Relaxed surfaces of Zr3Sn5Pd4Ti2Fe2 (P42/nmc)

Miller indices refer to the conventional cell with roughly a = 4.4 Å, c = 31.1 Å. A slab's termination, or an adsorbate's site, needn't be the most stable one. Unless it was free, the lattice is the bulk crystal's, which may come from another functional.

A (001) slab (8 Fe, 16 Pd, 20 Sn, 8 Ti and 12 Zr atoms), relaxed in PBEsol with the first 44 atoms held:
64
Lattice="6.1644 0 0 0 6.2242 0 0 0 44.8216" pbc="T T F"
Pd 1.541 1.556 12.021
Pd 4.623 4.668 12.021
Sn 0 0 13.595
Zr 3.082 0 13.641
Zr 0 3.112 13.641
Sn 3.082 3.112 13.595
Pd 4.623 1.556 15.229
Pd 1.541 4.668 15.229
Zr 0 0 16.836
Sn 3.082 0 16.836
Sn 0 3.112 16.836
Zr 3.082 3.112 16.836
Pd 1.541 1.556 18.442
Pd 4.623 4.668 18.442
Zr 3.082 0 20.03
Zr 0 3.112 20.03
Sn 0 0 20.076
Sn 3.082 3.112 20.076
Pd 4.623 1.556 21.65
Pd 1.541 4.668 21.65
Ti 0 0 23.249
Sn 3.082 0 23.172
Sn 0 3.112 23.172
Ti 3.082 3.112 23.249
Fe 4.623 1.556 24.637
Fe 1.541 4.668 24.637
Fe 1.541 1.556 24.705
Fe 4.623 4.668 24.705
Ti 3.082 0 26.094
Ti 0 3.112 26.094
Sn 0 0 26.171
Sn 3.082 3.112 26.171
Pd 1.541 1.556 27.693
Pd 4.623 4.668 27.693
Zr 0 0 29.312
Sn 3.082 0 29.267
Sn 0 3.112 29.267
Zr 3.082 3.112 29.312
Pd 4.623 1.556 30.901
Pd 1.541 4.668 30.901
Sn 0 0 32.507
Zr 3.082 0 32.507
Zr 0 3.112 32.507
Sn 3.082 3.112 32.507
Sn 0 0 7.42
Sn 3.082 3.112 7.42
Ti 3.082 0 7.653
Ti 0 3.112 7.653
Fe 1.541 1.556 8.988
Fe 4.623 1.556 8.961
Fe 1.541 4.668 8.961
Fe 4.623 4.668 8.988
Ti 0 0 10.428
Ti 3.082 3.112 10.428
Sn 3.082 0 10.513
Sn 0 3.112 10.513
Pd 1.541 1.556 34.099
Pd 4.623 4.668 34.099
Zr 0 0 35.686
Zr 3.082 3.112 35.686
Sn 3.082 0 35.762
Sn 0 3.112 35.762
Pd 4.623 1.556 37.211
Pd 1.541 4.668 37.211
